Relaxed point defects in HgAs2Sn6 (Fd-3m)

Each is one defect in a periodic cell, named by the atoms that it adds and removes. Nearby atoms may have rearranged, and its site needn't be the most stable one. Unless it was free, the lattice is the bulk crystal's, which may come from another functional.

Hg in place of one As atom (As15Hg9Sn48, charge +1), loosely relaxed in r2SCAN:
72
Lattice="-8.4895 -8.4895 0 8.4895 -8.4895 0 0 0 16.9789" pbc="T T T"
Hg 8.423 -8.504 0.01
As 0.589 -13.192 0.561
As -5.129 -7.773 0.754
Sn 0.863 -10.559 0.873
Sn -1.925 -13.85 1.116
Sn -5.409 -10.398 1.122
Sn -2.575 -7.233 1.282
Sn 5.308 -9.656 1.896
Sn -1.229 -3.241 2.069
Sn -3.154 -11.625 2.369
Sn -1.263 -9.491 2.42
Hg 2.187 -13.601 2.932
Sn 2.823 -10.761 2.891
Sn 6.602 -7.393 3.115
Sn 1.089 -1.924 3.153
As -7.767 -7.775 3.531
Sn -2.642 -5.367 3.507
Hg -4.251 -8.558 4.269
Hg -0.303 -12.58 4.466
As -3.469 -12.037 4.976
As -0.726 -9.22 5.024
Sn 1.888 -9.623 5.318
Sn -0.984 -6.619 5.444
Sn 5.406 -6.164 5.363
Sn 2.417 -3.077 5.409
Sn -5.013 -5.382 5.842
Sn -7.214 -7.292 6.102
Sn 3.166 -7.409 6.589
Sn 1.23 -5.326 6.664
Sn 2.02 -11.725 7.241
Sn -1.038 -14.657 7.371
Sn -6.03 -9.544 7.408
Sn -2.984 -6.645 7.458
As -0.618 -12.054 7.756
As -3.412 -9.239 7.806
Hg -4.167 -12.736 8.468
Hg 0.064 -8.578 8.474
As 3.541 -7.855 9.185
As 0.857 -4.921 9.272
Sn 3.188 -10.473 9.537
Sn 6.134 -7.403 9.59
Sn 1.166 -2.295 9.625
Sn -1.747 -5.365 9.668
Sn -1.067 -11.676 10.373
Sn -3.052 -9.629 10.412
Sn -3.072 -3.169 10.866
Sn -1.107 -1.117 10.861
Sn -2.42 -13.858 11.585
Sn 1.184 -10.42 11.579
Sn -1.796 -7.405 11.646
Sn -5.335 -10.791 11.664
As 0.808 -7.809 11.999
As 3.467 -4.925 12.018
Hg 4.259 -8.499 12.708
Hg -0.031 -4.207 12.84
As 7.712 -9.19 13.471
As -3.437 -3.585 13.477
Sn -1.143 -15.07 13.817
Sn 2.446 -11.651 13.804
Sn -6.668 -9.604 13.879
Sn -3.097 -6.203 13.879
Sn 1.118 -7.354 14.61
Sn 3.103 -5.319 14.628
Sn 1.128 -13.845 15.016
Sn -5.379 -7.395 15.113
Sn 2.447 -9.574 15.741
Sn 5.349 -6.586 15.849
Sn 1.791 -3.136 15.889
Sn -1.152 -6.194 15.979
As 5.037 -9.204 16.25
As -0.807 -3.588 16.407
Hg 4.226 -12.687 16.949

Hg in place of one As atom (As15Hg9Sn48, charge +3), loosely relaxed in r2SCAN:
72
Lattice="-8.4895 -8.4895 0 8.4895 -8.4895 0 0 0 16.9789" pbc="T T T"
Hg -4.202 -4.247 0.032
As 0.709 -13.316 0.719
As -4.979 -7.767 0.734
Sn 1.034 -10.691 1.021
Sn -2.363 -7.45 0.99
Sn -5.339 -10.382 1.068
Sn -1.866 -13.886 1.154
Sn 5.353 -9.652 1.914
Sn -1.051 -3.093 1.857
Sn -3.149 -11.67 2.361
Sn -1.189 -9.609 2.406
Sn -2.042 -5.477 2.991
Hg 2.333 -13.854 3.069
Sn 2.974 -10.822 3.075
Sn 1.204 -1.883 3.12
Sn 6.613 -7.4 3.161
As -7.785 -7.801 3.634
Hg -4.252 -8.406 4.179
Hg -0.283 -12.534 4.481
As -3.484 -12.05 4.966
As -0.79 -9.195 5.018
Sn 1.818 -9.622 5.407
Sn -1.075 -6.574 5.407
Sn 5.362 -6.173 5.375
Sn 2.414 -3.116 5.379
Sn 2.958 -13.911 6.069
Sn -7.474 -7.476 6.258
Sn 3.131 -7.403 6.628
Sn 1.18 -5.336 6.629
Sn -3.169 -6.518 7.341
Sn 1.825 -11.646 7.395
Sn -6.054 -9.626 7.405
Sn -1.186 -14.659 7.46
As -3.454 -9.149 7.725
As -0.782 -12.047 7.795
Hg -4.228 -12.733 8.492
Hg 0.029 -8.498 8.486
As 3.45 -7.818 9.24
As 0.761 -4.923 9.218
Sn 3.144 -10.436 9.623
Sn -1.843 -5.316 9.597
Sn 1.133 -2.316 9.63
Sn 6.04 -7.385 9.68
Sn -3.103 -9.566 10.344
Sn -1.136 -11.624 10.399
Sn 7.379 -9.573 10.872
Sn -3.087 -3.128 10.892
Sn -2.414 -13.822 11.644
Sn -5.337 -10.784 11.631
Sn 1.127 -10.406 11.631
Sn -1.804 -7.364 11.572
As 0.807 -7.781 11.974
As 3.478 -4.907 12.039
Hg 4.256 -8.489 12.776
Hg -0.004 -4.215 12.751
As 7.745 -9.168 13.477
As -3.47 -3.557 13.491
Sn -6.629 -9.57 13.837
Sn -3.123 -6.173 13.789
Sn -1.104 -15.053 13.862
Sn 2.412 -11.645 13.851
Sn 1.176 -7.353 14.579
Sn 3.157 -5.32 14.644
Sn 1.174 -13.858 15.112
Sn -5.333 -7.392 15.101
Sn 2.433 -9.583 15.804
Sn -1.098 -6.151 15.792
Sn 1.851 -3.108 15.826
Sn 5.386 -6.606 15.886
As -0.757 -3.526 16.228
As 5.035 -9.225 16.275
Hg 8.48 -8.489 16.97

Hg in place of one As atom (As15Hg9Sn48, charge -1), relaxed in r2SCAN:
72
Lattice="-8.4895 -8.4895 0 8.4895 -8.4895 0 0 0 16.9789" pbc="T T T"
Hg 0.016 -0.024 0.005
Hg 4.242 -12.732 0.097
As 0.822 -13.316 0.732
As -4.95 -7.791 0.731
Sn 1.008 -10.655 0.961
Sn -1.768 -13.843 1.138
Sn -5.359 -10.396 1.124
Sn -2.335 -7.373 1.115
Sn 5.431 -9.587 1.822
Sn -1.09 -3.211 1.864
Sn -3.127 -11.674 2.362
Sn -1.191 -9.613 2.406
Sn 2.987 -10.474 2.925
Sn 6.694 -7.393 3.12
Sn -2.437 -5.377 3.084
Sn 1.114 -1.898 3.133
As -7.699 -7.781 3.629
Hg 3.511 -12.979 3.837
Hg 0.13 -12.792 4.234
Hg -4.289 -8.437 4.255
As -3.499 -12.088 4.959
As -0.779 -9.242 5.006
Sn 1.838 -9.602 5.346
Sn -1.138 -6.612 5.29
Sn 5.327 -6.214 5.326
Sn 2.382 -3.183 5.343
Sn -7.477 -7.518 6.278
Sn -5.512 -5.538 6.294
Sn 3.076 -7.394 6.631
Sn 1.077 -5.371 6.605
Sn -1.206 -14.646 7.392
Sn 1.831 -11.688 7.368
Sn -6.077 -9.706 7.394
Sn -3.139 -6.642 7.364
As -0.795 -12.036 7.762
As -3.474 -9.255 7.777
Hg -0.029 -8.549 8.41
Hg 4.224 -4.277 8.481
As 3.465 -7.792 9.242
As 0.733 -4.978 9.222
Sn 3.109 -10.41 9.569
Sn 6.066 -7.391 9.626
Sn -1.875 -5.386 9.586
Sn 1.113 -2.38 9.622
Sn -1.123 -11.635 10.37
Sn -3.115 -9.612 10.386
Sn -3.129 -3.159 10.821
Sn 7.356 -9.61 10.851
Sn -2.374 -13.847 11.612
Sn -5.365 -10.814 11.635
Sn 1.133 -10.409 11.612
Sn -1.852 -7.386 11.604
As 0.763 -7.786 11.934
As 3.522 -4.923 12.027
Hg 4.27 -8.476 12.707
Hg 0.001 -4.226 12.723
As -3.468 -3.563 13.432
As 7.746 -9.17 13.463
Sn -1.079 -15.04 13.843
Sn 2.425 -11.625 13.841
Sn -3.102 -6.169 13.84
Sn -6.626 -9.581 13.857
Sn 1.169 -7.334 14.532
Sn 3.164 -5.313 14.625
Sn 1.174 -13.827 15.118
Sn -5.341 -7.381 15.111
Sn 2.441 -9.542 15.766
Sn -1.078 -6.169 15.842
Sn 5.42 -6.543 15.875
Sn 1.863 -3.115 15.855
As 5.054 -9.158 16.192
As -0.737 -3.556 16.214

Hg in place of one As atom (As15Hg9Sn48, charge -3), relaxed in r2SCAN:
72
Lattice="-8.4895 -8.4895 0 8.4895 -8.4895 0 0 0 16.9789" pbc="T T T"
Hg 4.233 -12.664 0.076
As 0.679 -13.283 0.63
As -4.859 -7.876 0.684
Sn -1.868 -13.814 1.158
Sn -5.381 -10.434 1.205
Sn -2.289 -7.31 1.247
Sn 1.278 -10.73 1.261
Sn 5.277 -9.565 1.889
Sn -1.232 -3.198 1.883
Sn -3.095 -11.609 2.447
Sn -1.075 -9.593 2.427
Hg 2.57 -14.382 2.559
Sn 6.628 -7.391 3.122
Sn -2.84 -5.255 3.208
Sn 1.035 -1.985 3.183
Sn 3.29 -11.131 3.316
As -7.801 -7.883 3.668
Hg 0.076 -12.765 4.24
Hg -4.171 -8.583 4.421
As -3.499 -12.059 5.038
As -0.736 -9.152 5.023
Sn 1.887 -9.548 5.292
Sn -1.179 -6.517 5.291
Sn 5.371 -6.175 5.378
Sn 2.375 -3.146 5.42
Sn 3.234 -13.694 5.699
Sn -7.224 -7.254 6.217
Sn 3.09 -7.361 6.647
Sn 1.069 -5.349 6.656
Sn 1.866 -11.652 7.277
Sn -1.08 -14.613 7.371
Sn -6.114 -9.584 7.407
Sn -3.227 -6.537 7.351
As -0.762 -12.004 7.777
As -3.509 -9.17 7.808
Hg -4.212 -12.685 8.434
Hg -0.023 -8.459 8.465
As 3.528 -7.766 9.25
As 0.747 -4.934 9.281
Sn 3.114 -10.388 9.521
Sn 6.131 -7.367 9.589
Sn -1.875 -5.361 9.578
Sn 1.117 -2.326 9.636
Sn -1.107 -11.61 10.381
Sn -3.117 -9.591 10.405
Sn 5.347 -11.628 10.817
Sn 7.349 -9.6 10.868
Sn -2.384 -13.837 11.598
Sn 1.152 -10.362 11.593
Sn -1.871 -7.351 11.622
Sn -5.373 -10.795 11.657
As 0.736 -7.757 11.986
As 3.501 -4.914 12.005
Hg 4.266 -8.469 12.71
Hg -0.059 -4.184 12.803
As -3.479 -3.535 13.431
As 7.728 -9.195 13.489
Sn -1.126 -15.062 13.847
Sn 2.411 -11.58 13.846
Sn -6.643 -9.596 13.902
Sn -3.119 -6.141 13.871
Sn 1.123 -7.368 14.596
Sn 3.112 -5.332 14.605
Sn 1.127 -13.799 15.052
Sn -5.381 -7.354 15.105
Sn 2.391 -9.575 15.877
Sn 5.361 -6.539 15.882
Sn -1.109 -6.158 15.901
Sn 1.864 -3.135 15.91
As 5 -9.146 16.237
As -0.74 -3.539 16.234
Hg 8.395 -8.571 16.976

Hg in place of one As atom (As15Hg9Sn48, charge +2, atomic moments summing to 0.6 μB), loosely relaxed in r2SCAN:
72
Lattice="-8.4895 -8.4895 0 8.4895 -8.4895 0 0 0 16.9789" pbc="T T T"
Hg 8.43 -8.498 0.004
As 0.591 -13.189 0.581
As -5.13 -7.776 0.755
Sn 0.883 -10.551 0.886
Sn -1.924 -13.862 1.127
Sn -5.412 -10.401 1.113
Sn -2.573 -7.252 1.262
Sn 5.295 -9.636 1.89
Sn -1.235 -3.206 2.054
Sn -3.16 -11.636 2.364
Sn -1.267 -9.508 2.416
Hg 2.188 -13.654 2.909
Sn 2.834 -10.751 2.911
Sn 6.605 -7.397 3.13
Sn 1.094 -1.926 3.152
As -7.771 -7.789 3.54
Sn -2.597 -5.372 3.464
Hg -4.253 -8.559 4.26
Hg -0.287 -12.585 4.46
As -3.467 -12.037 4.97
As -0.728 -9.231 5.02
Sn 1.881 -9.634 5.35
Sn -0.98 -6.63 5.438
Sn 5.409 -6.158 5.37
Sn 2.422 -3.081 5.407
Sn -5.058 -5.374 5.821
Sn -7.228 -7.31 6.113
Sn 3.174 -7.409 6.595
Sn 1.234 -5.333 6.656
Sn 2.006 -11.731 7.264
Sn -1.039 -14.645 7.377
Sn -6.036 -9.556 7.411
Sn -2.995 -6.651 7.44
As -0.631 -12.042 7.756
As -3.42 -9.244 7.8
Hg -4.167 -12.734 8.463
Hg 0.077 -8.569 8.48
As 3.539 -7.845 9.194
As 0.828 -4.917 9.256
Sn 3.189 -10.462 9.547
Sn 6.131 -7.397 9.59
Sn 1.164 -2.295 9.631
Sn -1.771 -5.353 9.664
Sn -1.067 -11.669 10.373
Sn -3.056 -9.623 10.407
Sn -3.071 -3.157 10.887
Sn -1.101 -1.104 10.865
Sn -2.418 -13.849 11.584
Sn 1.183 -10.417 11.585
Sn -1.794 -7.398 11.64
Sn -5.332 -10.792 11.663
As 0.808 -7.806 12.002
As 3.469 -4.925 12.018
Hg 4.251 -8.49 12.719
Hg -0.026 -4.209 12.829
As 7.713 -9.183 13.473
As -3.428 -3.578 13.497
Sn -1.133 -15.065 13.823
Sn 2.45 -11.653 13.811
Sn -6.67 -9.604 13.874
Sn -3.1 -6.197 13.87
Sn 1.114 -7.353 14.613
Sn 3.098 -5.32 14.629
Sn 1.151 -13.854 15.036
Sn -5.363 -7.41 15.113
Sn 2.454 -9.57 15.738
Sn 5.35 -6.586 15.85
Sn 1.786 -3.136 15.88
Sn -1.159 -6.197 15.969
As 5.046 -9.204 16.244
As -0.808 -3.59 16.403
Hg 4.236 -12.686 16.952

Hg in place of one As atom (As15Hg9Sn48, charge -2, atomic moments summing to 0.6 μB), relaxed in r2SCAN:
72
Lattice="-8.4895 -8.4895 0 8.4895 -8.4895 0 0 0 16.9789" pbc="T T T"
Hg 4.276 -12.661 0.039
As 0.724 -13.257 0.671
As -4.83 -7.855 0.689
Sn -1.827 -13.819 1.169
Sn -5.364 -10.41 1.19
Sn 1.291 -10.678 1.26
Sn -2.265 -7.248 1.277
Sn 5.299 -9.572 1.886
Sn -1.198 -3.185 1.88
Sn -3.075 -11.6 2.423
Sn -1.075 -9.569 2.418
Hg -5.994 -6.012 2.586
Sn 6.621 -7.39 3.132
Sn -2.838 -5.194 3.228
Sn 1.068 -1.976 3.174
Sn 3.291 -11.139 3.279
As -7.828 -7.903 3.735
Hg 0.004 -12.696 4.283
Hg -4.16 -8.589 4.414
As -3.48 -12.056 5.015
As -0.72 -9.15 5.007
Sn 1.903 -9.556 5.269
Sn -1.187 -6.522 5.271
Sn 5.358 -6.178 5.382
Sn 2.395 -3.145 5.412
Sn 3.159 -13.754 5.671
Sn -7.265 -7.285 6.291
Sn 3.076 -7.368 6.641
Sn 1.063 -5.347 6.623
Sn 1.851 -11.656 7.253
Sn -3.24 -6.552 7.315
Sn -1.121 -14.622 7.405
Sn -6.106 -9.61 7.421
As -0.775 -12.013 7.782
As -3.506 -9.179 7.807
Hg -0.071 -8.482 8.385
Hg -4.24 -12.704 8.46
As 3.498 -7.79 9.243
As 0.713 -4.944 9.241
Sn 3.106 -10.413 9.519
Sn 6.095 -7.383 9.613
Sn -1.905 -5.364 9.561
Sn 1.095 -2.347 9.633
Sn -1.118 -11.609 10.384
Sn -3.123 -9.588 10.407
Sn 5.34 -11.634 10.828
Sn 7.34 -9.603 10.883
Sn -2.383 -13.837 11.605
Sn -5.38 -10.807 11.644
Sn 1.149 -10.376 11.598
Sn -1.861 -7.35 11.611
As 0.75 -7.763 11.976
As 3.506 -4.92 12.031
Hg 4.258 -8.474 12.711
Hg -0.029 -4.218 12.774
As -3.482 -3.535 13.444
As 7.737 -9.172 13.5
Sn -1.108 -15.041 13.858
Sn 2.411 -11.578 13.862
Sn -6.633 -9.579 13.881
Sn -3.099 -6.139 13.869
Sn 1.134 -7.357 14.588
Sn 3.126 -5.32 14.632
Sn 1.156 -13.806 15.088
Sn -5.358 -7.355 15.108
Sn 2.413 -9.552 15.87
Sn 5.387 -6.527 15.892
Sn -1.091 -6.139 15.901
Sn 1.872 -3.105 15.894
As 5.022 -9.133 16.241
As -0.73 -3.521 16.231
Hg 8.389 -8.575 16.971

Sn in place of one Hg atom (As16Hg7Sn49, charge +2), relaxed in r2SCAN:
72
Lattice="-8.4895 -8.4895 0 8.4895 -8.4895 0 0 0 16.9789" pbc="T T T"
Hg -4.231 -4.239 0.035
As 0.779 -13.441 0.76
As -5.003 -7.758 0.776
Sn 1.12 -10.826 1.143
Sn -1.821 -13.825 1.172
Sn -5.33 -10.369 1.165
Sn -2.396 -7.377 1.161
Sn 5.378 -9.573 2.021
Sn -1.109 -3.12 2.024
Sn -3.093 -11.615 2.41
Sn -1.11 -9.584 2.396
Sn 3.11 -10.818 3.18
Sn 6.688 -7.353 3.169
Sn -2.41 -5.357 3.166
Sn 1.165 -1.881 3.189
As 3.474 -13.43 3.532
As -7.686 -7.76 3.528
Hg -0.011 -12.719 4.279
Hg -4.217 -8.478 4.282
As -3.454 -12.028 5.01
As -0.765 -9.174 5.001
Sn 1.836 -9.579 5.388
Sn -1.11 -6.562 5.383
Sn 5.37 -6.157 5.375
Sn 2.43 -3.119 5.409
Sn 3.113 -13.824 6.144
Sn -7.354 -7.372 6.144
Sn 3.116 -7.373 6.617
Sn 1.14 -5.33 6.621
Sn -1.114 -14.657 7.39
Sn 1.825 -11.619 7.363
Sn -6.082 -9.575 7.388
Sn -3.128 -6.565 7.387
As -0.777 -12.044 7.767
As -3.476 -9.18 7.754
Hg -4.226 -12.719 8.481
Hg -0.028 -8.492 8.469
As 3.462 -7.785 9.231
As 0.773 -4.945 9.229
Sn 3.098 -10.397 9.585
Sn 6.068 -7.384 9.589
Sn -1.833 -5.365 9.608
Sn 1.12 -2.331 9.585
Sn -1.132 -11.634 10.366
Sn -3.11 -9.598 10.358
Sn 7.279 -9.67 10.723
Sn -3.185 -3.199 10.84
Sn -2.419 -13.844 11.581
Sn -5.355 -10.826 11.596
Sn 1.109 -10.4 11.611
Sn -1.851 -7.385 11.601
As 0.757 -7.783 11.981
As 3.465 -4.953 11.986
Hg 4.232 -8.451 12.72
Hg -0.007 -4.239 12.746
As 7.917 -9.021 13.254
As -3.478 -3.534 13.463
Sn -1.121 -14.96 13.847
Sn 2.396 -11.662 13.81
Sn -3.173 -6.155 13.794
Sn -6.519 -9.59 13.858
Sn 1.101 -7.381 14.588
Sn 3.103 -5.356 14.588
Sn 1.141 -13.83 15.136
Sn -5.362 -7.362 15.148
Sn 2.256 -9.664 15.804
Sn 7.324 -9.641 15.833
Sn -1.204 -6.269 15.822
Sn 5.373 -6.462 15.894
Sn 1.971 -3.112 15.885
As 4.762 -9.001 16.457
As -0.563 -3.736 16.459

Sn in place of one Hg atom (As16Hg7Sn49, charge +4), relaxed in r2SCAN:
72
Lattice="-8.4895 -8.4895 0 8.4895 -8.4895 0 0 0 16.9789" pbc="T T T"
Hg 4.164 -12.786 0.136
As 0.803 -13.434 0.781
As -4.995 -7.739 0.793
Sn -1.797 -13.84 1.204
Sn 1.121 -10.817 1.177
Sn -5.325 -10.353 1.194
Sn -2.392 -7.371 1.201
Sn 5.4 -9.589 2.044
Sn -1.112 -3.108 2.053
Sn -3.088 -11.621 2.409
Sn -1.112 -9.586 2.417
Sn 3.115 -10.806 3.202
Sn 6.701 -7.365 3.193
Sn -2.404 -5.348 3.197
Sn 1.173 -1.873 3.211
As 3.477 -13.419 3.541
As -7.67 -7.753 3.538
Hg 0.003 -12.704 4.294
Hg -4.21 -8.472 4.286
As -3.433 -12.031 5.008
As -0.759 -9.16 5.016
Sn 1.844 -9.553 5.403
Sn -1.083 -6.547 5.401
Sn 5.379 -6.159 5.388
Sn 2.456 -3.114 5.421
Sn 3.117 -13.807 6.154
Sn -7.335 -7.366 6.152
Sn 3.127 -7.356 6.636
Sn 1.161 -5.309 6.64
Sn -1.094 -14.648 7.392
Sn 1.82 -11.604 7.36
Sn -6.042 -9.555 7.383
Sn -3.12 -6.546 7.388
As -0.779 -12.034 7.782
As -3.441 -9.156 7.778
Hg -4.193 -12.688 8.486
Hg 0.005 -8.465 8.512
As 3.474 -7.759 9.255
As 0.809 -4.916 9.251
Sn 3.105 -10.371 9.573
Sn 6.082 -7.356 9.589
Sn -1.798 -5.349 9.592
Sn 1.166 -2.306 9.586
Sn -1.123 -11.612 10.379
Sn -3.094 -9.574 10.379
Sn -3.097 -3.115 10.734
Sn 7.364 -9.587 10.753
Sn -2.407 -13.827 11.582
Sn -5.334 -10.805 11.615
Sn 1.116 -10.358 11.602
Sn -1.817 -7.362 11.597
As 0.792 -7.742 12.01
As 3.481 -4.933 12.013
Hg 4.162 -8.39 12.633
Hg 0.096 -4.277 12.666
As 7.916 -9.009 13.321
As -3.661 -3.691 13.297
Sn -1.139 -14.938 13.865
Sn 2.278 -11.581 13.879
Sn -6.505 -9.598 13.89
Sn -3.082 -6.249 13.872
Sn 1.138 -7.349 14.616
Sn 3.128 -5.327 14.615
Sn 6.362 -10.606 14.874
Sn 1.137 -13.833 15.16
Sn -5.355 -7.353 15.168
Sn 2.29 -9.605 15.885
Sn 5.403 -6.444 15.904
Sn -1.132 -6.243 15.909
Sn 1.987 -3.077 15.9
As 4.842 -9.006 16.456
As -0.568 -3.675 16.464

Sn in place of one Hg atom (As16Hg7Sn49, charge +3, atomic moments summing to 0.6 μB), relaxed in r2SCAN:
72
Lattice="-8.4895 -8.4895 0 8.4895 -8.4895 0 0 0 16.9789" pbc="T T T"
Hg 4.172 -12.784 0.127
As 0.8 -13.433 0.796
As -4.99 -7.737 0.806
Sn -1.804 -13.839 1.2
Sn 1.121 -10.814 1.177
Sn -5.322 -10.352 1.196
Sn -2.385 -7.369 1.197
Sn 5.399 -9.587 2.045
Sn -1.111 -3.105 2.058
Sn -3.088 -11.622 2.416
Sn -1.113 -9.586 2.424
Sn 3.119 -10.808 3.202
Sn 6.701 -7.363 3.194
Sn -2.405 -5.346 3.193
Sn 1.171 -1.87 3.213
As 3.477 -13.422 3.549
As -7.669 -7.748 3.546
Hg 0.011 -12.705 4.287
Hg -4.215 -8.47 4.285
As -3.433 -12.024 5.015
As -0.764 -9.164 5.025
Sn 1.84 -9.56 5.399
Sn -1.09 -6.549 5.397
Sn 5.384 -6.15 5.387
Sn 2.455 -3.112 5.419
Sn 3.12 -13.81 6.162
Sn -7.334 -7.366 6.161
Sn 3.128 -7.357 6.623
Sn 1.16 -5.314 6.627
Sn -1.097 -14.642 7.395
Sn 1.823 -11.602 7.364
Sn -6.039 -9.562 7.387
Sn -3.114 -6.549 7.391
As -0.776 -12.029 7.777
As -3.437 -9.163 7.768
Hg -4.2 -12.693 8.496
Hg 0.013 -8.458 8.516
As 3.474 -7.754 9.242
As 0.809 -4.922 9.24
Sn 3.109 -10.366 9.572
Sn 6.082 -7.356 9.59
Sn -1.798 -5.349 9.596
Sn 1.158 -2.31 9.584
Sn -1.122 -11.614 10.374
Sn -3.095 -9.577 10.372
Sn -3.098 -3.114 10.728
Sn 7.364 -9.587 10.754
Sn -2.402 -13.827 11.588
Sn -5.337 -10.804 11.613
Sn 1.114 -10.357 11.6
Sn -1.824 -7.363 11.6
As 0.786 -7.74 12
As 3.482 -4.934 12
Hg 4.16 -8.382 12.632
Hg 0.091 -4.277 12.674
As 7.931 -9.003 13.315
As -3.688 -3.701 13.276
Sn -1.134 -14.939 13.87
Sn 2.263 -11.589 13.878
Sn -6.497 -9.595 13.893
Sn -3.088 -6.244 13.875
Sn 1.133 -7.352 14.607
Sn 3.132 -5.328 14.604
Sn 6.361 -10.616 14.872
Sn 1.134 -13.834 15.172
Sn -5.349 -7.357 15.178
Sn 2.284 -9.601 15.882
Sn 5.398 -6.444 15.899
Sn -1.127 -6.235 15.905
Sn 2.001 -3.085 15.902
As 4.828 -8.999 16.464
As -0.543 -3.682 16.483

Sn in place of one As atom (As15Hg8Sn49, charge +1), loosely relaxed in r2SCAN:
72
Lattice="-8.4895 -8.4895 0 8.4895 -8.4895 0 0 0 16.9789" pbc="T T T"
As 0.552 -13.2 0.53
As -5.034 -7.781 0.726
Sn -1.967 -13.799 1.105
Sn 1.183 -10.649 1.156
Sn -5.428 -10.394 1.187
Sn -2.509 -7.12 1.404
Sn 5.194 -9.484 1.857
Sn -1.3 -3.07 1.965
Sn -3.1 -11.541 2.394
Sn -1.135 -9.465 2.389
Sn 2.142 -14.432 2.489
Sn 3.257 -11.204 3.061
Sn 6.548 -7.333 3.081
Sn 1.068 -2.044 3.184
Sn -2.759 -5.085 3.539
As -7.901 -7.959 3.648
Hg -0.049 -12.7 4.287
Hg -4.114 -8.61 4.415
As -3.441 -12.025 4.993
As -0.67 -9.175 4.985
Sn 1.965 -9.684 5.207
Sn -1.074 -6.564 5.415
Sn 5.392 -6.15 5.365
Sn 2.441 -3.136 5.437
Sn -5.071 -5.44 5.847
Sn -7.222 -7.332 6.168
Sn 3.153 -7.448 6.547
Sn 1.196 -5.379 6.655
Sn 1.976 -11.735 7.217
Sn -1.055 -14.667 7.359
Sn -6.06 -9.595 7.427
Sn -3.049 -6.648 7.477
As -0.658 -12.071 7.74
As -3.443 -9.252 7.804
Hg 4.291 -4.292 8.448
Hg 0.067 -8.586 8.483
As 3.536 -7.884 9.144
As 0.855 -4.964 9.273
Sn 3.155 -10.494 9.52
Sn 6.12 -7.423 9.564
Sn 1.135 -2.334 9.634
Sn -1.759 -5.381 9.671
Sn -1.077 -11.689 10.354
Sn -3.065 -9.649 10.406
Sn -3.099 -3.176 10.853
Sn -1.128 -1.127 10.864
Sn -2.453 -13.865 11.548
Sn 1.16 -10.412 11.576
Sn -5.354 -10.79 11.657
Sn -1.832 -7.417 11.657
As 0.767 -7.81 12.04
As 3.439 -4.922 12.015
Hg 4.216 -8.461 12.67
Hg -0.053 -4.21 12.822
As 7.709 -9.177 13.477
As -3.453 -3.564 13.467
Sn -1.172 -15.052 13.791
Sn 2.434 -11.59 13.821
Sn -6.665 -9.582 13.876
Sn -3.111 -6.177 13.889
Sn 3.048 -5.321 14.621
Sn 1.064 -7.368 14.659
Sn 1.099 -13.8 14.976
Sn -5.423 -7.331 15.088
Sn 2.402 -9.567 15.822
Sn 5.32 -6.536 15.82
Sn 1.812 -3.1 15.895
Sn -1.179 -6.141 16.008
As 5.007 -9.148 16.205
As -0.788 -3.524 16.34
Hg 4.311 -12.581 16.906
Hg 8.352 -8.503 16.899

Sn in place of one As atom (As15Hg8Sn49, charge +3), relaxed in r2SCAN:
72
Lattice="-8.4895 -8.4895 0 8.4895 -8.4895 0 0 0 16.9789" pbc="T T T"
As 0.404 -13.237 0.415
As -4.995 -7.845 0.647
Sn 1.002 -10.719 1.018
Sn -2.079 -13.872 1.099
Sn -5.446 -10.439 1.158
Sn -2.475 -7.192 1.346
Sn 5.271 -9.664 1.911
Sn -1.228 -3.197 2.043
Sn 2.114 -14.432 2.186
Sn -3.138 -11.589 2.395
Sn -1.178 -9.52 2.409
Sn 2.942 -10.984 3.078
Sn 6.503 -7.376 3.104
Sn 1.089 -1.978 3.19
Sn -2.598 -5.279 3.55
As 0.601 -16.357 3.572
Hg -0.071 -12.694 4.278
Hg -4.196 -8.563 4.295
As -3.427 -12.001 5
As -0.756 -9.223 5.024
Sn 1.846 -9.667 5.411
Sn 5.429 -6.127 5.386
Sn 2.464 -3.061 5.447
Sn -0.959 -6.609 5.457
Sn -4.939 -5.247 5.913
Sn -7.136 -7.185 6.069
Sn 3.194 -7.415 6.57
Sn 1.266 -5.33 6.665
Sn -1.004 -14.643 7.365
Sn 1.968 -11.717 7.364
Sn -6.03 -9.476 7.391
Sn -2.95 -6.61 7.484
As -0.673 -12.039 7.767
As -3.414 -9.2 7.807
Hg -4.172 -12.716 8.454
Hg 0.115 -8.513 8.549
As 3.552 -7.849 9.165
As 0.887 -4.892 9.268
Sn 3.183 -10.45 9.604
Sn 6.141 -7.404 9.562
Sn 1.169 -2.25 9.599
Sn -1.712 -5.342 9.691
Sn -1.102 -11.67 10.381
Sn -3.062 -9.604 10.412
Sn 7.38 -9.596 10.847
Sn -3.065 -3.159 10.886
Sn -2.477 -13.857 11.554
Sn -5.347 -10.766 11.646
Sn 1.143 -10.415 11.601
Sn -1.792 -7.393 11.656
As 3.413 -4.91 12.005
As 0.797 -7.817 12.063
Hg 4.198 -8.48 12.715
Hg -0.026 -4.21 12.813
As 7.687 -9.213 13.462
As -3.437 -3.552 13.502
Sn -1.212 -15.104 13.778
Sn 2.439 -11.629 13.803
Sn -6.691 -9.604 13.859
Sn -3.101 -6.171 13.874
Sn 3.058 -5.338 14.611
Sn 1.081 -7.39 14.677
Sn 1.075 -13.847 14.893
Sn -5.42 -7.358 15.027
Sn 2.408 -9.624 15.811
Sn 5.285 -6.634 15.814
Sn 1.786 -3.13 15.87
Sn -1.173 -6.179 15.984
As 5.002 -9.247 16.262
As -0.807 -3.574 16.395
Hg 8.368 -8.536 16.937
Hg 4.237 -12.676 16.972
